Relaxed surfaces of ZrSSi2TaP (P4/nmm)

Miller indices refer to the conventional cell with roughly a = 3.5 Å, c = 16.0 Å. A slab's termination, or an adsorbate's site, needn't be the most stable one. Unless it was free, the lattice is the bulk crystal's, which may come from another functional.

A (001) slab (2 P, 2 S, 4 Si, 2 Ta and 2 Zr atoms), relaxed in r2SCAN:
12
Lattice="3.4794 0 0 0 3.4794 0 0 0 28.9345" pbc="T T F"
S 0.87 0.87 7.422
Zr 2.61 2.61 8.448
Si 2.61 0.87 10.621
Si 0.87 2.61 10.621
Ta 0.87 0.87 12.675
P 2.61 2.61 13.646
P 0.87 0.87 15.288
Ta 2.61 2.61 16.26
Si 2.61 0.87 18.313
Si 0.87 2.61 18.313
Zr 0.87 0.87 20.486
S 2.61 2.61 21.513

A (112) slab (10 P, 10 S, 20 Si, 10 Ta and 10 Zr atoms), relaxed in r2SCAN:
60
Lattice="4.9206 0 0 0 16.7241 0 0 0 25.5583" pbc="T T F"
S 2.46 12.968 7.491
P 0 4.924 7.748
Zr 0 12.255 7.723
Ta 2.46 4.171 7.869
Si 1.213 1.891 7.995
Si 3.708 1.891 7.995
Si 1.236 9.781 7.994
Si 3.685 9.781 7.994
S 0 15.203 8.16
P 2.46 6.695 8.458
Zr 2.46 16.045 8.566
Ta 0 7.44 8.826
Zr 2.46 11.611 9.884
Ta 0 3.417 9.968
S 0 12.495 10.175
Si 1.233 1.071 10.332
Si 3.688 1.071 10.332
P 2.46 4.365 10.282
Si 1.229 9.167 10.415
Si 3.691 9.167 10.415
S 2.46 14.435 10.596
P 0 5.898 10.785
Zr 0 15.283 10.867
Ta 2.46 6.844 11.079
Ta 2.46 2.627 12.206
Zr 0 10.911 12.29
P 0 3.609 12.51
S 2.46 11.794 12.516
Si 1.23 0.302 12.728
Si 3.691 0.302 12.728
Si 1.23 8.459 12.83
Si 3.69 8.459 12.83
P 2.46 5.152 13.048
S 0 13.692 13.042
Zr 2.46 14.574 13.268
Ta 0 6.134 13.353
Ta 0 1.918 14.479
Zr 2.46 10.202 14.691
P 2.46 2.864 14.774
S 0 11.051 14.962
Si 1.231 16.319 15.144
Si 3.69 16.319 15.144
Si 1.227 7.69 15.226
Si 3.693 7.69 15.226
P 0 4.397 15.276
S 2.46 12.99 15.384
Ta 2.46 5.345 15.591
Zr 0 13.874 15.674
Ta 2.46 1.322 16.732
Zr 0 9.44 16.992
P 0 2.066 17.1
S 2.46 10.283 17.398
Si 1.247 6.871 17.564
Si 3.673 6.871 17.564
Si 1.224 15.704 17.564
Si 3.696 15.704 17.564
Ta 0 4.59 17.689
P 2.46 3.837 17.81
Zr 2.46 13.23 17.835
S 0 12.517 18.068

A (113) slab (10 P, 10 S, 20 Si, 10 Ta and 10 Zr atoms), relaxed in r2SCAN:
60
Lattice="4.9206 0 0 2.4603 17.6057 0 0 0 25.4422" pbc="T T F"
S 4.921 16.214 7.338
Si 1.25 1.931 7.63
Si 3.671 1.931 7.63
Ta 4.921 4.193 7.809
P 2.46 4.921 7.763
Zr 2.46 16.979 7.843
S 4.921 12.741 8.669
P 4.921 6.544 8.844
Si 3.7 9.587 8.771
Si 6.142 9.587 8.771
Zr 2.46 12.017 8.776
Ta 2.46 7.197 9.279
S 2.46 14.933 9.505
Si 1.23 0.763 9.82
Si 3.691 0.763 9.82
Ta 2.46 3.135 9.797
Zr 4.921 15.773 9.927
P 4.921 4.019 10.233
Zr 4.921 11.176 10.898
P 2.46 5.434 11.009
Si 1.234 8.7 11.105
Si 3.686 8.7 11.105
S 2.46 12.008 11.247
Ta 4.921 6.324 11.435
Ta 4.921 2.003 11.879
S 4.921 13.873 11.858
Si 3.69 17.221 12.048
Si 6.152 17.221 12.048
Zr 2.46 14.717 12.237
P 2.46 2.933 12.332
P 4.921 4.358 13.11
Zr 2.46 10.18 13.206
Si 1.231 7.676 13.394
Si 3.69 7.676 13.394
Ta 2.46 5.288 13.563
S 4.921 11.024 13.585
Ta 2.46 0.967 14.007
S 2.46 12.889 14.195
Si 3.686 16.197 14.337
Si 6.155 16.197 14.337
P 4.921 1.857 14.433
Zr 4.921 13.721 14.544
P 2.46 3.272 15.209
Zr 4.921 9.124 15.515
Ta 4.921 4.156 15.646
Si 1.231 6.528 15.622
Si 3.69 6.528 15.622
S 2.46 9.964 15.937
Ta 4.921 0.094 16.164
P 2.46 0.747 16.598
Zr 2.46 12.88 16.666
Si 3.7 15.31 16.672
Si 6.142 15.31 16.672
S 4.921 12.156 16.774
Ta 2.46 3.098 17.633
Zr 2.46 7.918 17.599
P 4.921 2.37 17.679
Si 1.21 5.36 17.812
Si 3.71 5.36 17.812
S 4.921 8.683 18.104

A (111) slab (10 P, 10 S, 20 Si, 10 Ta and 10 Zr atoms), relaxed in r2SCAN with the first 21 atoms held:
60
Lattice="4.9206 0 0 2.4603 16.1721 0 0 0 26.8012" pbc="T T F"
Ta 2.46 5.186 11.459
P 4.921 6.148 11.607
P 2.46 7.778 11.858
Ta 4.921 8.74 12.006
Si 1.23 2.975 12.363
Si 3.69 2.975 12.363
Zr 2.46 12.926 12.65
S 4.921 13.849 12.793
S 2.46 15.875 13.104
Zr 2.46 0.626 13.246
Si 3.69 10.577 13.534
Si 6.151 10.577 13.534
Ta 4.921 4.812 13.891
P 2.46 5.774 14.039
P 4.921 7.404 14.29
Ta 2.46 8.366 14.438
Si 1.23 2.6 14.795
Si 3.69 2.6 14.795
Zr 4.921 12.552 15.082
S 2.46 13.475 15.224
S 4.921 15.501 15.536
Si 1.227 3.806 7.507
Si 3.694 3.806 7.507
S 4.921 14.408 7.678
Zr 2.46 13.734 8.004
S 4.921 0.455 8.107
Zr 2.46 1.356 8.37
Si 3.692 11.282 8.551
Si 6.15 11.282 8.551
Ta 4.921 5.591 9.18
P 2.46 6.491 9.167
P 4.921 8.216 9.409
Ta 2.46 9.073 9.707
Si 1.23 3.346 9.883
Si 3.691 3.346 9.883
Zr 4.921 13.343 10.213
S 2.46 14.254 10.408
S 2.46 0.049 10.617
Zr 4.921 0.952 10.763
Si 3.694 10.962 11.04
Si 6.147 10.962 11.04
Zr 4.921 0.252 15.7
Si 3.685 10.189 16.03
Si 6.156 10.189 16.03
Ta 2.46 4.448 16.26
P 4.921 5.427 16.311
P 2.46 7.002 16.541
Ta 4.921 7.953 16.814
Si 1.223 2.273 17.369
Si 3.697 2.273 17.369
Zr 2.46 12.176 17.519
S 4.921 13.05 17.778
Zr 4.921 16.016 17.926
S 2.46 15.309 18.232
Si 3.691 9.731 18.504
Si 6.15 9.731 18.504
Ta 4.921 4.947 18.571
Ta 2.46 7.273 18.878
P 2.46 4.704 19.033
P 4.921 7.23 19.474

A (110) slab (10 P, 10 S, 20 Si, 10 Ta and 10 Zr atoms), relaxed in r2SCAN with the first 20 atoms held:
60
Lattice="4.9206 0 0 0 15.9838 0 0 0 27.3016" pbc="T T F"
S 0 1.025 12.421
Zr 2.46 1.959 12.421
Ta 0 6.194 12.421
P 2.46 7.168 12.421
P 0 8.816 12.421
Ta 2.46 9.79 12.421
Zr 0 14.025 12.421
S 2.46 14.959 12.421
Si 1.23 4.146 13.651
Si 3.69 4.146 13.651
Si 1.23 11.838 13.651
Si 3.69 11.838 13.651
S 2.46 1.025 14.881
Zr 0 1.959 14.881
Ta 2.46 6.194 14.881
P 0 7.168 14.881
P 2.46 8.816 14.881
Ta 0 9.79 14.881
Zr 2.46 14.025 14.881
S 0 14.959 14.881
S 0 1.259 7.301
S 2.46 14.725 7.301
Zr 2.46 1.929 7.711
Zr 0 14.055 7.711
Si 1.226 4.221 8.624
Si 3.695 4.221 8.624
Si 1.235 11.763 8.624
Si 3.686 11.763 8.624
P 0 7.122 9.937
P 2.46 8.862 9.937
S 2.46 0.982 9.974
Zr 0 1.936 9.955
Zr 2.46 14.048 9.955
S 0 15.002 9.974
Ta 2.46 6.229 10.093
Ta 0 9.755 10.093
Si 1.228 4.151 11.13
Si 3.693 4.151 11.13
Si 1.232 11.832 11.13
Si 3.688 11.832 11.13
Si 1.235 4.153 16.187
Si 3.686 4.153 16.187
Si 1.225 11.831 16.187
Si 3.695 11.831 16.187
P 2.46 7.201 17.149
P 0 8.783 17.149
Ta 0 6.238 17.273
Ta 2.46 9.746 17.273
Zr 2.46 1.959 17.36
Zr 0 14.025 17.36
S 0 1.073 17.478
S 2.46 14.911 17.478
Si 1.227 4.279 18.713
Si 3.693 4.279 18.713
Si 1.233 11.705 18.713
Si 3.688 11.705 18.713
Ta 2.46 6.795 19.434
Ta 0 9.188 19.434
P 0 6.703 20.006
P 2.46 9.281 20.006

A (102) slab (8 P, 8 S, 16 Si, 8 Ta and 8 Zr atoms), relaxed in r2SCAN:
48
Lattice="3.4794 0 0 0 17.433 0 0 0 26.9837" pbc="T T F"
S 0.87 13.514 7.388
Si 0.87 9.689 7.704
Si 0.87 1.303 7.887
P 0.87 4.836 7.882
Zr 2.61 11.991 8.571
Zr 0.87 16.001 8.689
Ta 0.87 7.215 8.839
Ta 2.61 3.234 8.922
Si 2.61 9.194 9.339
Si 2.61 0.638 9.448
P 2.61 5.662 9.866
S 2.61 14.547 9.903
S 0.87 12.012 10.586
P 0.87 3.454 10.846
Si 0.87 8.494 11.052
Si 0.87 17.395 11.114
Ta 0.87 5.887 11.876
Zr 2.61 10.516 11.892
Zr 0.87 14.67 11.86
Ta 2.61 1.836 11.98
Si 2.61 7.791 12.648
Si 2.61 16.689 12.719
P 2.61 4.268 13.013
S 2.61 13.132 13.097
S 0.87 10.623 13.887
P 0.87 2.054 13.971
Si 0.87 7.065 14.265
Si 0.87 15.964 14.335
Ta 0.87 4.486 15.003
Ta 2.61 0.435 15.108
Zr 2.61 9.085 15.124
Zr 0.87 13.239 15.092
Si 2.61 6.36 15.87
Si 2.61 15.261 15.931
P 2.61 2.868 16.137
S 2.61 11.743 16.398
P 0.87 0.66 17.118
S 0.87 9.207 17.081
Si 0.87 5.684 17.535
Si 0.87 14.561 17.644
Ta 0.87 3.088 18.062
Ta 2.61 16.54 18.144
Zr 2.61 7.754 18.295
Zr 0.87 11.764 18.412
P 2.61 1.486 19.102
Si 2.61 5.019 19.097
Si 2.61 14.066 19.28
S 2.61 10.241 19.596

A (101) slab (6 P, 6 S, 12 Si, 6 Ta and 6 Zr atoms), relaxed in r2SCAN:
36
Lattice="3.4794 0 0 0 16.3582 0 0 0 25.1356" pbc="T T F"
Si 0.87 3.424 7.583
S 0.87 14.671 7.91
Ta 2.61 5.327 8.314
P 2.61 7.793 8.703
Zr 0.87 0.794 8.823
Si 0.87 11.072 8.932
Si 2.61 2.966 9.228
Zr 2.61 13.36 9.388
P 0.87 6.081 9.948
S 2.61 16.052 10.335
Ta 0.87 8.64 10.385
Si 2.61 10.76 10.603
Si 0.87 2.659 11.007
Ta 2.61 4.669 11.413
S 0.87 13.749 11.37
P 2.61 7.299 11.896
Zr 0.87 0.151 12.248
Si 0.87 10.374 12.405
Si 2.61 2.284 12.731
Zr 2.61 12.507 12.888
P 0.87 5.359 13.239
Ta 0.87 7.989 13.723
S 2.61 15.267 13.766
Si 2.61 9.999 14.128
Si 0.87 1.898 14.533
Ta 2.61 4.018 14.751
S 0.87 12.964 14.801
P 2.61 6.577 15.188
Zr 0.87 15.656 15.748
Si 0.87 9.692 15.908
Si 2.61 1.586 16.203
Zr 2.61 11.864 16.313
P 0.87 4.864 16.432
Ta 0.87 7.331 16.822
S 2.61 14.345 17.226
Si 2.61 9.234 17.552

A (213) slab (14 P, 14 S, 28 Si, 14 Ta and 14 Zr atoms), relaxed in r2SCAN:
84
Lattice="7.7802 0 0 -1.556 16.6516 0 0 0 25.7167" pbc="T T F"
S 5.856 2.497 7.6
Si 3.648 13.713 7.65
Ta 5.284 11.537 7.963
Si 6.597 6.115 8.246
Zr 0.198 3.6 8.383
P 4.97 9.133 8.352
Si 5.927 14.049 8.406
P -0.168 11.225 8.453
Zr 4.425 16.453 8.554
S 0.498 0.814 8.926
S 2.658 3.144 8.968
Si 1.089 6.297 9.035
Si 0.448 14.277 9.088
Ta 2.015 12.169 9.227
Ta -0.52 8.623 9.392
Zr 4.996 4.107 9.61
Si 3.404 6.47 9.684
P 1.883 9.599 9.734
Si 2.773 14.579 9.818
Zr 2.714 0.246 10.061
P 4.32 11.381 10.165
S 5.053 1.297 10.463
Si 5.779 6.68 10.497
Ta -1.119 12.567 10.599
Si 5.109 14.761 10.623
S 7.319 3.449 10.737
Ta 4.204 8.869 10.789
Zr 1.92 4.53 11.175
Si 0.331 6.896 11.288
P 6.58 10.044 11.305
Si -0.337 14.984 11.374
Zr 7.414 0.696 11.494
P 1.207 11.845 11.565
S 1.962 1.774 12.02
Si 2.679 7.079 12.02
Ta 3.549 13.052 12
Si 1.98 15.213 12.139
S 4.264 3.899 12.154
Ta 1.141 9.313 12.257
Zr 6.558 5.01 12.699
P 3.466 10.491 12.707
Si 4.996 7.315 12.809
Si 4.341 15.444 12.908
Zr 4.334 1.097 13.017
P 5.87 12.268 13.009
Ta 0.415 13.446 13.459
S 6.629 2.208 13.562
Si -0.424 7.546 13.578
S 1.15 4.333 13.697
Ta 5.787 9.707 13.717
Si -1.122 15.679 13.696
Zr 3.478 5.411 14.223
P 0.349 10.914 14.152
Si 1.893 7.775 14.342
P 2.757 12.715 14.412
Si 1.225 15.862 14.429
Zr 1.192 1.577 14.542
Ta 5.132 13.89 14.928
S 3.573 2.658 14.979
Si 4.227 7.997 15.094
Ta 2.675 10.192 15.118
Si 3.557 16.079 15.22
S 5.839 4.81 15.254
P 5.016 11.377 15.552
Zr 0.398 5.861 15.656
Si 6.564 8.18 15.899
P -0.327 13.16 15.983
Si 5.932 16.289 16.032
Zr 5.897 2 16.107
Ta 2.076 14.136 16.325
Ta -0.459 10.59 16.489
Si 1.108 8.482 16.629
S 0.454 2.963 16.748
Si 0.467 16.462 16.682
S 2.614 5.293 16.79
Zr 4.911 6.306 17.163
Zr 2.914 2.507 17.334
Si 3.409 8.709 17.311
P 1.724 11.533 17.264
P 4.366 13.626 17.365
Si 2.739 16.644 17.471
Ta 4.052 11.221 17.753
S 5.037 3.61 18.117
Si 5.689 9.046 18.067

A (110) slab (10 P, 10 S, 20 Si, 10 Ta and 10 Zr atoms), relaxed in r2SCAN with the first 24 atoms held:
60
Lattice="4.9206 0 0 0 15.9838 0 0 0 26.0714" pbc="T T F"
Si 1.23 4.146 11.19
Si 3.69 4.146 11.19
Si 1.23 11.838 11.19
Si 3.69 11.838 11.19
S 0 1.025 12.421
Zr 2.46 1.959 12.421
Ta 0 6.194 12.421
P 2.46 7.168 12.421
P 0 8.816 12.421
Ta 2.46 9.79 12.421
Zr 0 14.025 12.421
S 2.46 14.959 12.421
Si 1.23 4.146 13.651
Si 3.69 4.146 13.651
Si 1.23 11.838 13.651
Si 3.69 11.838 13.651
S 2.46 1.025 14.881
Zr 0 1.959 14.881
Ta 2.46 6.194 14.881
P 0 7.168 14.881
P 2.46 8.816 14.881
Ta 0 9.79 14.881
Zr 2.46 14.025 14.881
S 0 14.959 14.881
S 0 1.245 7.272
P 2.46 6.756 7.283
P 0 9.227 7.283
S 2.46 14.738 7.272
Zr 2.46 1.916 7.689
Zr 0 14.068 7.689
Ta 0 6.787 7.843
Ta 2.46 9.197 7.843
Si 1.221 4.221 8.584
Si 3.699 4.221 8.584
Si 1.239 11.763 8.584
Si 3.682 11.763 8.584
Zr 0 1.976 9.939
Zr 2.46 14.008 9.939
S 2.46 0.981 9.955
Ta 2.46 6.208 10.011
Ta 0 9.775 10.011
S 0 15.003 9.955
P 0 7.186 10.132
P 2.46 8.798 10.132
Si 1.229 4.142 16.154
Si 3.692 4.142 16.154
Si 1.231 11.841 16.154
Si 3.689 11.841 16.154
Ta 0 6.239 17.194
Ta 2.46 9.745 17.194
Zr 2.46 1.911 17.313
P 2.46 7.11 17.348
P 0 8.874 17.348
Zr 0 14.073 17.313
S 0 1.018 17.444
S 2.46 14.966 17.444
Si 1.225 4.22 18.57
Si 3.696 4.22 18.57
Si 1.236 11.763 18.57
Si 3.685 11.763 18.57

A (214) slab (16 P, 16 S, 32 Si, 16 Ta and 16 Zr atoms), relaxed in r2SCAN:
96
Lattice="7.7802 0 0 3.1121 17.153 0 0 0 26.6186" pbc="T T F"
S 2.763 3.655 7.383
Si 3.616 7.32 7.718
P 4.297 12.039 7.706
Si 5.081 15.461 7.858
Zr 4.902 4.754 8.081
Ta 6.459 13.162 8.297
Zr 2.813 0.913 8.541
Si 7.401 15.614 8.522
Si 5.856 7.45 8.56
S 7.352 4.34 8.698
S 5.125 1.969 8.812
Ta 4.402 9.746 8.75
P 8.905 12.624 8.964
P 6.695 10.695 9.06
Si 8.156 7.744 9.186
Si 9.707 15.908 9.191
Zr 1.915 5.353 9.27
Ta 3.474 13.768 9.462
Si 2.73 8.002 9.924
Zr 7.342 1.461 9.973
Si 4.243 16.286 9.956
Ta 8.926 10.227 10.16
S 1.911 2.577 10.313
S 4.225 4.778 10.432
P 3.512 11.363 10.462
P 5.789 13.151 10.603
Si 6.605 16.522 10.706
Zr 6.624 5.884 10.801
Si 5.058 8.216 10.778
Ta 8.155 14.322 10.877
Zr 4.267 2.034 11.374
Si 8.947 16.802 11.416
Si 7.405 8.484 11.479
Ta 5.833 10.715 11.549
S 6.604 3.162 11.793
S 1.178 5.319 11.824
P 8.172 11.912 11.891
P 2.709 13.698 11.918
Si 1.95 8.787 12.221
Si 3.479 17.128 12.19
Zr 3.494 6.47 12.294
Ta 5.04 14.944 12.266
Si 2.715 0.266 12.909
Zr 1.164 2.598 12.868
Si 4.281 9.068 12.987
Ta 2.734 11.266 12.956
S 3.494 3.725 13.293
S 5.842 5.874 13.325
P 5.073 12.494 13.295
P 7.375 14.258 13.323
Si 5.055 0.531 13.632
Si 6.621 9.333 13.709
Ta 9.714 15.486 13.663
Zr 8.173 7 13.751
Zr 5.842 3.128 14.325
Si 7.386 0.812 14.397
Si 8.969 9.624 14.428
Ta 7.408 11.808 14.352
P 9.739 13.053 14.701
P 4.276 14.84 14.727
S 8.158 4.28 14.795
S 2.732 6.436 14.825
Si 1.932 1.115 15.14
Ta 6.615 16.037 15.07
Zr 5.069 7.564 15.245
Si 3.501 9.95 15.203
Ta 4.293 12.43 15.741
Si 4.278 1.383 15.84
Zr 2.712 3.714 15.817
Si 5.844 10.23 15.913
P 6.66 13.6 16.016
S 5.111 4.821 16.187
P 8.936 15.389 16.157
S 7.425 7.022 16.306
Ta 3.523 16.525 16.459
Zr 1.994 8.138 16.646
Si 6.606 1.597 16.695
Si 8.205 10.466 16.663
Ta 8.974 12.984 17.157
Zr 7.422 4.246 17.348
Si 1.181 1.855 17.433
Si 2.742 10.843 17.427
P 5.753 16.057 17.558
P 3.543 14.127 17.655
S 4.211 7.629 17.807
S 1.984 5.259 17.921
Ta 8.047 17.005 17.868
Si 3.481 2.148 18.058
Zr 6.524 8.686 18.077
Si 5.047 11.137 18.096
Ta 5.989 13.589 18.321
Zr 4.434 4.845 18.538
Si 7.367 11.291 18.761
Si 5.72 2.279 18.901
P 8.151 14.712 18.913
S 6.573 5.944 19.235
